Relaxed structures from a DFT study of atomic O adsorbed on Ir(111) precovered with 1.9 (MeCp) per nm²

They can include metastable forms and reference structures, such as a clean host or a free molecule. Learned potentials proposed many of the starting structures, and made any amorphous part.

A slab (C18H21Ir150O), relaxed in rev-vdW-DF2 with the first 100 atoms held:
190
Lattice="13.643 0 0 -6.8215 11.8152 0 0 0 27.5" pbc="T T F"
Ir 1.364 0.788 6
Ir 4.093 0.788 6
Ir 6.821 0.788 6
Ir 9.55 0.788 6
Ir 12.279 0.788 6
Ir 0 3.151 6
Ir 2.729 3.151 6
Ir 5.457 3.151 6
Ir 8.186 3.151 6
Ir 10.914 3.151 6
Ir -1.364 5.514 6
Ir 1.364 5.514 6
Ir 4.093 5.514 6
Ir 6.822 5.514 6
Ir 9.55 5.514 6
Ir -2.729 7.877 6
Ir 0 7.877 6
Ir 2.729 7.877 6
Ir 5.457 7.877 6
Ir 8.186 7.877 6
Ir -4.093 10.24 6
Ir -1.364 10.24 6
Ir 1.364 10.24 6
Ir 4.093 10.24 6
Ir 6.822 10.24 6
Ir 0 0 8.228
Ir 2.729 0 8.228
Ir 5.457 0 8.228
Ir 8.186 0 8.228
Ir 10.914 0 8.228
Ir -1.364 2.363 8.228
Ir 1.364 2.363 8.228
Ir 4.093 2.363 8.228
Ir 6.822 2.363 8.228
Ir 9.55 2.363 8.228
Ir -2.729 4.726 8.228
Ir 0 4.726 8.228
Ir 2.729 4.726 8.228
Ir 5.457 4.726 8.228
Ir 8.186 4.726 8.228
Ir -4.093 7.089 8.228
Ir -1.364 7.089 8.228
Ir 1.364 7.089 8.228
Ir 4.093 7.089 8.228
Ir 6.821 7.089 8.228
Ir -5.457 9.452 8.228
Ir -2.729 9.452 8.228
Ir 0 9.452 8.228
Ir 2.729 9.452 8.228
Ir 5.457 9.452 8.228
Ir 0 1.575 10.456
Ir 2.729 1.575 10.456
Ir 5.457 1.575 10.456
Ir 8.186 1.575 10.456
Ir 10.914 1.575 10.456
Ir -1.364 3.938 10.456
Ir 1.364 3.938 10.456
Ir 4.093 3.938 10.456
Ir 6.822 3.938 10.456
Ir 9.55 3.938 10.456
Ir -2.729 6.301 10.456
Ir 0 6.301 10.456
Ir 2.729 6.301 10.456
Ir 5.457 6.301 10.456
Ir 8.186 6.301 10.456
Ir -4.093 8.665 10.456
Ir -1.364 8.665 10.456
Ir 1.364 8.665 10.456
Ir 4.093 8.665 10.456
Ir 6.821 8.665 10.456
Ir -5.457 11.027 10.456
Ir -2.729 11.027 10.456
Ir 0 11.027 10.456
Ir 2.729 11.027 10.456
Ir 5.457 11.027 10.456
Ir 1.364 0.788 12.684
Ir 4.093 0.788 12.684
Ir 6.821 0.788 12.684
Ir 9.55 0.788 12.684
Ir 12.279 0.788 12.684
Ir 0 3.151 12.684
Ir 2.729 3.151 12.684
Ir 5.457 3.151 12.684
Ir 8.186 3.151 12.684
Ir 10.914 3.151 12.684
Ir -1.364 5.514 12.684
Ir 1.364 5.514 12.684
Ir 4.093 5.514 12.684
Ir 6.822 5.514 12.684
Ir 9.55 5.514 12.684
Ir -2.729 7.877 12.684
Ir 0 7.877 12.684
Ir 2.729 7.877 12.684
Ir 5.457 7.877 12.684
Ir 8.186 7.877 12.684
Ir -4.093 10.24 12.684
Ir -1.364 10.24 12.684
Ir 1.364 10.24 12.684
Ir 4.093 10.24 12.684
Ir 6.822 10.24 12.684
Ir 2.734 0.018 14.919
Ir 10.914 0.004 14.883
Ir 13.633 0 14.915
Ir -1.356 2.367 14.893
Ir 1.368 2.363 14.908
Ir 4.081 2.356 14.904
Ir 6.824 2.373 14.907
Ir 9.548 2.384 14.91
Ir 0.017 4.726 14.916
Ir 2.712 4.72 14.91
Ir 5.465 4.713 14.92
Ir 8.185 4.722 14.908
Ir 10.905 4.713 14.915
Ir -4.089 7.08 14.893
Ir -1.37 7.102 14.915
Ir 1.361 7.089 14.894
Ir 4.093 7.105 14.907
Ir 6.829 7.081 14.898
Ir -2.707 9.44 14.91
Ir 2.719 9.449 14.89
Ir -5.453 9.454 14.889
Ir -0.005 9.456 14.911
Ir 5.456 9.453 14.883
Ir -1.349 11.807 14.908
Ir 1.359 11.808 14.941
Ir 4.106 3.942 17.049
Ir 5.421 6.331 17.046
Ir -5.466 10.986 17.047
Ir -0.023 1.554 17.123
Ir 5.451 1.579 17.059
Ir 8.19 1.559 17.051
Ir 10.932 1.608 17.057
Ir -1.376 3.949 17.055
Ir -2.719 6.307 17.058
Ir 0.002 6.289 17.056
Ir 2.738 6.325 17.063
Ir 8.182 6.33 17.133
Ir 1.358 8.644 17.124
Ir 4.097 8.633 17.145
Ir -4.11 8.665 17.061
Ir 6.857 8.657 17.072
Ir -2.748 11.034 17.052
Ir 2.752 11.063 17.09
Ir 5.47 11.031 17.151
Ir 2.748 1.568 17.281
Ir 6.803 3.937 17.282
Ir 9.576 3.936 17.307
Ir 1.356 3.969 17.297
Ir -1.395 8.645 17.305
Ir 0.008 11.046 17.285
O 4.088 10.229 18.447
C 0.456 1.805 19.179
C 8.166 5.785 19.186
C 0.917 8.941 19.181
C 1.848 1.261 19.266
C 2.785 2.35 19.327
C 0.623 3.285 19.274
C 7.458 3.499 19.328
C 6.992 4.859 19.27
C 9.359 4.892 19.284
C -0.448 8.346 19.283
C 0.691 10.418 19.275
C -0.72 10.685 19.329
C 8.956 3.511 19.373
C 2.018 3.637 19.369
C -1.451 9.377 19.373
H 2.042 0.264 19.666
H -0.171 3.922 19.671
H 6.035 5.194 19.671
H 10.309 5.254 19.686
H -0.604 7.339 19.679
H 1.453 11.082 19.685
H -0.312 1.333 19.804
H 9.458 1.454 19.849
H 3.775 2.28 19.784
H 6.896 2.679 19.781
H 8.146 6.685 19.812
H 1.718 8.51 19.794
H -1.155 11.579 19.783
H 3.53 5.114 19.855
H -3.485 9.95 19.858
H 10.79 2.609 20.071
H 1.858 5.669 20.082
H -3.133 8.224 20.081
C 9.703 2.478 20.174
C 2.525 4.8 20.178
C -2.713 9.236 20.18
H 9.435 2.577 21.242
H 2.576 4.512 21.245
H -2.489 9.421 21.248

A slab (C18H21Ir150O), relaxed in rev-vdW-DF2 with the first 100 atoms held:
190
Lattice="13.643 0 0 -6.8215 11.8152 0 0 0 27.5" pbc="T T F"
Ir 1.364 0.788 6
Ir 4.093 0.788 6
Ir 6.821 0.788 6
Ir 9.55 0.788 6
Ir 12.279 0.788 6
Ir 0 3.151 6
Ir 2.729 3.151 6
Ir 5.457 3.151 6
Ir 8.186 3.151 6
Ir 10.914 3.151 6
Ir -1.364 5.514 6
Ir 1.364 5.514 6
Ir 4.093 5.514 6
Ir 6.822 5.514 6
Ir 9.55 5.514 6
Ir -2.729 7.877 6
Ir 0 7.877 6
Ir 2.729 7.877 6
Ir 5.457 7.877 6
Ir 8.186 7.877 6
Ir -4.093 10.24 6
Ir -1.364 10.24 6
Ir 1.364 10.24 6
Ir 4.093 10.24 6
Ir 6.822 10.24 6
Ir 0 0 8.228
Ir 2.729 0 8.228
Ir 5.457 0 8.228
Ir 8.186 0 8.228
Ir 10.914 0 8.228
Ir -1.364 2.363 8.228
Ir 1.364 2.363 8.228
Ir 4.093 2.363 8.228
Ir 6.822 2.363 8.228
Ir 9.55 2.363 8.228
Ir -2.729 4.726 8.228
Ir 0 4.726 8.228
Ir 2.729 4.726 8.228
Ir 5.457 4.726 8.228
Ir 8.186 4.726 8.228
Ir -4.093 7.089 8.228
Ir -1.364 7.089 8.228
Ir 1.364 7.089 8.228
Ir 4.093 7.089 8.228
Ir 6.821 7.089 8.228
Ir -5.457 9.452 8.228
Ir -2.729 9.452 8.228
Ir 0 9.452 8.228
Ir 2.729 9.452 8.228
Ir 5.457 9.452 8.228
Ir 0 1.575 10.456
Ir 2.729 1.575 10.456
Ir 5.457 1.575 10.456
Ir 8.186 1.575 10.456
Ir 10.914 1.575 10.456
Ir -1.364 3.938 10.456
Ir 1.364 3.938 10.456
Ir 4.093 3.938 10.456
Ir 6.822 3.938 10.456
Ir 9.55 3.938 10.456
Ir -2.729 6.301 10.456
Ir 0 6.301 10.456
Ir 2.729 6.301 10.456
Ir 5.457 6.301 10.456
Ir 8.186 6.301 10.456
Ir -4.093 8.665 10.456
Ir -1.364 8.665 10.456
Ir 1.364 8.665 10.456
Ir 4.093 8.665 10.456
Ir 6.821 8.665 10.456
Ir -5.457 11.027 10.456
Ir -2.729 11.027 10.456
Ir 0 11.027 10.456
Ir 2.729 11.027 10.456
Ir 5.457 11.027 10.456
Ir 1.364 0.788 12.684
Ir 4.093 0.788 12.684
Ir 6.821 0.788 12.684
Ir 9.55 0.788 12.684
Ir 12.279 0.788 12.684
Ir 0 3.151 12.684
Ir 2.729 3.151 12.684
Ir 5.457 3.151 12.684
Ir 8.186 3.151 12.684
Ir 10.914 3.151 12.684
Ir -1.364 5.514 12.684
Ir 1.364 5.514 12.684
Ir 4.093 5.514 12.684
Ir 6.822 5.514 12.684
Ir 9.55 5.514 12.684
Ir -2.729 7.877 12.684
Ir 0 7.877 12.684
Ir 2.729 7.877 12.684
Ir 5.457 7.877 12.684
Ir 8.186 7.877 12.684
Ir -4.093 10.24 12.684
Ir -1.364 10.24 12.684
Ir 1.364 10.24 12.684
Ir 4.093 10.24 12.684
Ir 6.822 10.24 12.684
Ir 8.198 0.004 14.934
Ir 10.911 0.015 14.894
Ir 1.358 2.36 14.891
Ir 4.093 2.364 14.888
Ir 6.842 2.354 14.903
Ir 9.545 2.368 14.913
Ir 12.271 2.359 14.902
Ir -0.006 4.739 14.909
Ir 2.724 4.743 14.9
Ir 5.457 4.732 14.894
Ir 8.199 4.721 14.908
Ir 10.902 4.722 14.909
Ir -4.094 7.094 14.899
Ir -1.349 7.082 14.906
Ir 1.359 7.091 14.915
Ir 4.086 7.109 14.923
Ir 6.818 7.108 14.914
Ir -2.737 9.449 14.9
Ir 0.015 9.444 14.907
Ir 2.714 9.449 14.899
Ir 5.469 9.447 14.897
Ir 8.182 9.453 14.914
Ir -4.112 11.808 14.907
Ir -1.358 11.812 14.894
Ir 6.82 11.794 14.93
Ir 6.781 3.955 17.047
Ir 8.184 6.287 17.049
Ir -1.389 8.684 17.044
Ir 0.01 1.587 17.065
Ir 2.736 1.602 17.077
Ir 5.431 1.575 17.067
Ir -1.348 3.936 17.057
Ir 1.364 3.899 17.057
Ir 4.098 3.926 17.073
Ir -2.738 6.307 17.061
Ir 2.753 6.29 17.145
Ir 5.444 6.283 17.066
Ir -4.056 8.652 17.145
Ir 4.114 8.666 17.097
Ir -2.699 11.049 17.056
Ir -0.022 11.039 17.066
Ir 2.712 11.007 17.095
Ir 5.439 11.058 17.076
Ir 10.933 1.603 17.156
Ir 8.166 1.556 17.264
Ir 9.549 3.975 17.273
Ir -0.019 6.266 17.268
Ir 6.838 8.63 17.275
Ir 1.327 8.657 17.267
Ir -5.452 11.053 17.268
O 4.077 10.257 18.453
C 10.423 1.881 19.218
C 2.277 6.583 19.212
C -4.509 8.922 19.208
C 9.029 1.316 19.264
C 8.059 2.376 19.304
C 10.206 3.369 19.265
C 8.799 3.668 19.306
C 0.907 5.97 19.255
C -0.101 6.993 19.314
C 2.008 8.064 19.264
C 0.595 8.311 19.313
C 7.746 8.35 19.264
C 6.776 9.404 19.32
C -4.728 10.409 19.255
C -6.133 10.7 19.316
H 0.767 4.959 19.644
H 8.85 0.322 19.678
H 7.062 2.285 19.736
H 10.975 4.025 19.68
H 8.371 4.57 19.746
H 7.573 7.348 19.665
H 2.754 8.754 19.663
H 0.143 9.203 19.748
H 5.778 9.313 19.748
H -3.956 11.069 19.656
H -1.083 6.864 19.769
H -6.555 11.6 19.763
H 4.277 6.523 20.041
H -3.393 7.27 20.05
H 11.499 0.225 20.101
H 12.412 1.76 20.065
H 3.438 4.958 20.054
H -2.521 8.825 20.054
C 11.416 1.315 20.214
C 3.299 6.04 20.191
C -3.506 8.357 20.193
H 11.088 1.534 21.248
H 2.971 6.226 21.232
H -3.838 8.541 21.233

A slab (C18H21Ir150O), relaxed in rev-vdW-DF2 with the first 100 atoms held:
190
Lattice="13.643 0 0 -6.8215 11.8152 0 0 0 27.5" pbc="T T F"
Ir 1.364 0.788 6
Ir 4.093 0.788 6
Ir 6.821 0.788 6
Ir 9.55 0.788 6
Ir 12.279 0.788 6
Ir 0 3.151 6
Ir 2.729 3.151 6
Ir 5.457 3.151 6
Ir 8.186 3.151 6
Ir 10.914 3.151 6
Ir -1.364 5.514 6
Ir 1.364 5.514 6
Ir 4.093 5.514 6
Ir 6.822 5.514 6
Ir 9.55 5.514 6
Ir -2.729 7.877 6
Ir 0 7.877 6
Ir 2.729 7.877 6
Ir 5.457 7.877 6
Ir 8.186 7.877 6
Ir -4.093 10.24 6
Ir -1.364 10.24 6
Ir 1.364 10.24 6
Ir 4.093 10.24 6
Ir 6.822 10.24 6
Ir 0 0 8.228
Ir 2.729 0 8.228
Ir 5.457 0 8.228
Ir 8.186 0 8.228
Ir 10.914 0 8.228
Ir -1.364 2.363 8.228
Ir 1.364 2.363 8.228
Ir 4.093 2.363 8.228
Ir 6.822 2.363 8.228
Ir 9.55 2.363 8.228
Ir -2.729 4.726 8.228
Ir 0 4.726 8.228
Ir 2.729 4.726 8.228
Ir 5.457 4.726 8.228
Ir 8.186 4.726 8.228
Ir -4.093 7.089 8.228
Ir -1.364 7.089 8.228
Ir 1.364 7.089 8.228
Ir 4.093 7.089 8.228
Ir 6.821 7.089 8.228
Ir -5.457 9.452 8.228
Ir -2.729 9.452 8.228
Ir 0 9.452 8.228
Ir 2.729 9.452 8.228
Ir 5.457 9.452 8.228
Ir 0 1.575 10.456
Ir 2.729 1.575 10.456
Ir 5.457 1.575 10.456
Ir 8.186 1.575 10.456
Ir 10.914 1.575 10.456
Ir -1.364 3.938 10.456
Ir 1.364 3.938 10.456
Ir 4.093 3.938 10.456
Ir 6.822 3.938 10.456
Ir 9.55 3.938 10.456
Ir -2.729 6.301 10.456
Ir 0 6.301 10.456
Ir 2.729 6.301 10.456
Ir 5.457 6.301 10.456
Ir 8.186 6.301 10.456
Ir -4.093 8.665 10.456
Ir -1.364 8.665 10.456
Ir 1.364 8.665 10.456
Ir 4.093 8.665 10.456
Ir 6.821 8.665 10.456
Ir -5.457 11.027 10.456
Ir -2.729 11.027 10.456
Ir 0 11.027 10.456
Ir 2.729 11.027 10.456
Ir 5.457 11.027 10.456
Ir 1.364 0.788 12.684
Ir 4.093 0.788 12.684
Ir 6.821 0.788 12.684
Ir 9.55 0.788 12.684
Ir 12.279 0.788 12.684
Ir 0 3.151 12.684
Ir 2.729 3.151 12.684
Ir 5.457 3.151 12.684
Ir 8.186 3.151 12.684
Ir 10.914 3.151 12.684
Ir -1.364 5.514 12.684
Ir 1.364 5.514 12.684
Ir 4.093 5.514 12.684
Ir 6.822 5.514 12.684
Ir 9.55 5.514 12.684
Ir -2.729 7.877 12.684
Ir 0 7.877 12.684
Ir 2.729 7.877 12.684
Ir 5.457 7.877 12.684
Ir 8.186 7.877 12.684
Ir -4.093 10.24 12.684
Ir -1.364 10.24 12.684
Ir 1.364 10.24 12.684
Ir 4.093 10.24 12.684
Ir 6.822 10.24 12.684
Ir -0.003 0.018 14.906
Ir 2.729 0.015 14.902
Ir 8.18 0.002 14.91
Ir 10.912 0.001 14.89
Ir 4.08 2.349 14.919
Ir -1.357 2.35 14.914
Ir 1.366 2.36 14.908
Ir 6.841 2.352 14.91
Ir 9.537 2.363 14.914
Ir -2.728 4.747 14.913
Ir 0.001 4.718 14.894
Ir 2.724 4.734 14.916
Ir 5.459 4.721 14.892
Ir 8.193 4.737 14.901
Ir -1.378 7.077 14.915
Ir 1.362 7.087 14.885
Ir 4.09 7.089 14.884
Ir 6.837 7.075 14.911
Ir 9.551 7.085 14.908
Ir -5.455 9.45 14.903
Ir -2.724 9.448 14.899
Ir 5.443 9.442 14.906
Ir 0.004 9.46 14.943
Ir 2.725 9.46 14.893
Ir -1.346 11.805 14.911
Ir -1.377 3.944 17.048
Ir 9.546 3.929 17.049
Ir 6.778 8.681 17.044
Ir -5.455 11.006 17.043
Ir 5.446 1.592 17.053
Ir 10.926 1.586 17.051
Ir 6.804 3.947 17.066
Ir 1.369 3.965 17.127
Ir 4.12 3.964 17.05
Ir -0.024 6.271 17.069
Ir 5.473 6.268 17.073
Ir 1.351 8.628 17.093
Ir -4.1 8.694 17.132
Ir -1.346 8.666 17.062
Ir 4.12 8.677 17.143
Ir -2.735 11.02 17.056
Ir 2.747 11.045 17.12
Ir 5.444 11.004 17.061
Ir 2.73 6.285 17.155
Ir -0.035 1.566 17.29
Ir 2.746 1.557 17.274
Ir 8.186 1.601 17.288
Ir -2.711 6.296 17.318
Ir 8.162 6.3 17.279
Ir -0.015 11.005 17.303
O 2.741 7.881 18.45
C 1.387 3.406 19.18
C -4.133 8.162 19.183
C 2.298 11.299 19.178
C 8.919 0.963 19.272
C 2.082 1.116 19.314
C 7.513 1.258 19.332
C 0.191 2.518 19.272
C 2.556 2.474 19.262
C 8.796 5.88 19.331
C 8.334 7.239 19.266
C -2.941 7.269 19.287
C 0.922 10.725 19.281
C 0.586 1.135 19.358
C -3.35 5.89 19.382
C -0.058 11.775 19.375
H 9.696 1.622 19.665
H 3.515 2.805 19.665
H -0.756 2.876 19.677
H -1.992 7.629 19.692
H 7.369 7.572 19.653
H 0.758 9.725 19.689
H 2.632 0.289 19.767
H 7.093 2.157 19.788
H 1.408 4.305 19.809
H 8.227 5.064 19.781
H -4.151 9.061 19.814
H 3.085 10.841 19.789
H 4.804 0.661 19.94
H 10.78 3.845 19.899
H 6.908 10.897 19.852
H -1.822 10.706 20.022
H 12.395 0.237 20.059
H -1.529 5.011 20.128
C 13.482 0.108 20.165
C -2.617 4.872 20.211
C -1.317 11.668 20.191
H 0.103 0.22 21.233
H 10.74 4.99 21.273
H -1.066 11.751 21.265

A slab (C18H21Ir150O), relaxed in rev-vdW-DF2 with the first 100 atoms held:
190
Lattice="13.643 0 0 -6.8215 11.8152 0 0 0 27.5" pbc="T T F"
Ir 1.364 0.788 6
Ir 4.093 0.788 6
Ir 6.821 0.788 6
Ir 9.55 0.788 6
Ir 12.279 0.788 6
Ir 0 3.151 6
Ir 2.729 3.151 6
Ir 5.457 3.151 6
Ir 8.186 3.151 6
Ir 10.914 3.151 6
Ir -1.364 5.514 6
Ir 1.364 5.514 6
Ir 4.093 5.514 6
Ir 6.822 5.514 6
Ir 9.55 5.514 6
Ir -2.729 7.877 6
Ir 0 7.877 6
Ir 2.729 7.877 6
Ir 5.457 7.877 6
Ir 8.186 7.877 6
Ir -4.093 10.24 6
Ir -1.364 10.24 6
Ir 1.364 10.24 6
Ir 4.093 10.24 6
Ir 6.822 10.24 6
Ir 0 0 8.228
Ir 2.729 0 8.228
Ir 5.457 0 8.228
Ir 8.186 0 8.228
Ir 10.914 0 8.228
Ir -1.364 2.363 8.228
Ir 1.364 2.363 8.228
Ir 4.093 2.363 8.228
Ir 6.822 2.363 8.228
Ir 9.55 2.363 8.228
Ir -2.729 4.726 8.228
Ir 0 4.726 8.228
Ir 2.729 4.726 8.228
Ir 5.457 4.726 8.228
Ir 8.186 4.726 8.228
Ir -4.093 7.089 8.228
Ir -1.364 7.089 8.228
Ir 1.364 7.089 8.228
Ir 4.093 7.089 8.228
Ir 6.821 7.089 8.228
Ir -5.457 9.452 8.228
Ir -2.729 9.452 8.228
Ir 0 9.452 8.228
Ir 2.729 9.452 8.228
Ir 5.457 9.452 8.228
Ir 0 1.575 10.456
Ir 2.729 1.575 10.456
Ir 5.457 1.575 10.456
Ir 8.186 1.575 10.456
Ir 10.914 1.575 10.456
Ir -1.364 3.938 10.456
Ir 1.364 3.938 10.456
Ir 4.093 3.938 10.456
Ir 6.822 3.938 10.456
Ir 9.55 3.938 10.456
Ir -2.729 6.301 10.456
Ir 0 6.301 10.456
Ir 2.729 6.301 10.456
Ir 5.457 6.301 10.456
Ir 8.186 6.301 10.456
Ir -4.093 8.665 10.456
Ir -1.364 8.665 10.456
Ir 1.364 8.665 10.456
Ir 4.093 8.665 10.456
Ir 6.821 8.665 10.456
Ir -5.457 11.027 10.456
Ir -2.729 11.027 10.456
Ir 0 11.027 10.456
Ir 2.729 11.027 10.456
Ir 5.457 11.027 10.456
Ir 1.364 0.788 12.684
Ir 4.093 0.788 12.684
Ir 6.821 0.788 12.684
Ir 9.55 0.788 12.684
Ir 12.279 0.788 12.684
Ir 0 3.151 12.684
Ir 2.729 3.151 12.684
Ir 5.457 3.151 12.684
Ir 8.186 3.151 12.684
Ir 10.914 3.151 12.684
Ir -1.364 5.514 12.684
Ir 1.364 5.514 12.684
Ir 4.093 5.514 12.684
Ir 6.822 5.514 12.684
Ir 9.55 5.514 12.684
Ir -2.729 7.877 12.684
Ir 0 7.877 12.684
Ir 2.729 7.877 12.684
Ir 5.457 7.877 12.684
Ir 8.186 7.877 12.684
Ir -4.093 10.24 12.684
Ir -1.364 10.24 12.684
Ir 1.364 10.24 12.684
Ir 4.093 10.24 12.684
Ir 6.822 10.24 12.684
Ir 2.727 0.017 14.908
Ir 10.914 0.005 14.883
Ir 13.632 0.008 14.921
Ir -1.351 2.355 14.908
Ir 1.365 2.36 14.912
Ir 4.084 2.352 14.91
Ir 6.82 2.374 14.912
Ir 9.547 2.373 14.902
Ir 0.006 4.724 14.901
Ir 2.722 4.723 14.901
Ir 5.467 4.718 14.908
Ir 8.181 4.726 14.911
Ir 10.908 4.722 14.9
Ir -1.369 7.103 14.912
Ir 1.359 7.093 14.897
Ir 4.092 7.106 14.911
Ir 6.835 7.074 14.903
Ir 9.541 7.081 14.905
Ir -2.712 9.444 14.905
Ir 2.715 9.45 14.895
Ir -5.454 9.453 14.891
Ir -0.007 9.456 14.916
Ir 5.456 9.452 14.883
Ir -1.352 11.808 14.905
Ir 1.359 11.806 14.938
Ir 5.42 6.33 17.04
Ir -5.469 10.989 17.039
Ir -2.749 11.032 17.044
Ir 5.45 1.582 17.063
Ir 8.196 1.56 17.058
Ir 10.912 1.609 17.066
Ir 4.102 3.945 17.05
Ir -1.38 3.953 17.051
Ir -2.716 6.302 17.055
Ir -0.003 6.277 17.054
Ir 2.738 6.311 17.07
Ir 4.095 8.636 17.141
Ir -4.112 8.678 17.064
Ir 6.857 8.664 17.065
Ir 5.456 11.017 17.121
Ir 2.748 11.058 17.098
Ir 9.572 3.93 17.166
Ir 1.364 3.975 17.168
Ir 1.358 8.637 17.151
Ir -0.029 1.565 17.258
Ir 2.757 1.577 17.265
Ir 6.807 3.925 17.275
Ir 8.19 6.327 17.272
Ir -1.387 8.643 17.278
Ir 0.013 11.048 17.268
O 4.089 10.231 18.453
C 1.373 3.377 19.221
C 9.071 4.224 19.22
C 0.879 8.949 19.219
C 0.615 1.086 19.299
C 2.104 1.077 19.299
C 2.552 2.443 19.26
C 0.185 2.456 19.259
C 7.676 3.659 19.266
C 6.708 4.723 19.31
C 8.856 5.713 19.265
C 7.451 6.015 19.31
C -0.512 8.377 19.267
C -1.488 9.435 19.31
C 0.655 10.436 19.262
C -0.751 10.73 19.306
H 0.035 0.27 19.73
H 2.668 0.252 19.735
H 7.499 2.664 19.681
H -0.767 2.797 19.67
H 3.504 2.777 19.68
H 9.627 6.368 19.677
H 7.027 6.92 19.746
H -0.687 7.381 19.679
H 1.422 11.093 19.678
H -1.177 11.633 19.745
H 5.715 4.64 19.751
H -2.481 9.34 19.751
H 10.205 2.579 20.066
H 11.042 4.152 20.104
H 2.289 5.118 20.117
H 0.512 5.162 20.098
H 2.021 7.321 20.084
H 2.858 8.89 20.096
C 10.064 3.66 20.218
C 1.384 4.504 20.233
C 1.881 8.402 20.217
H 1.524 8.585 21.25
H 9.709 3.827 21.253
H 1.363 4.1 21.263
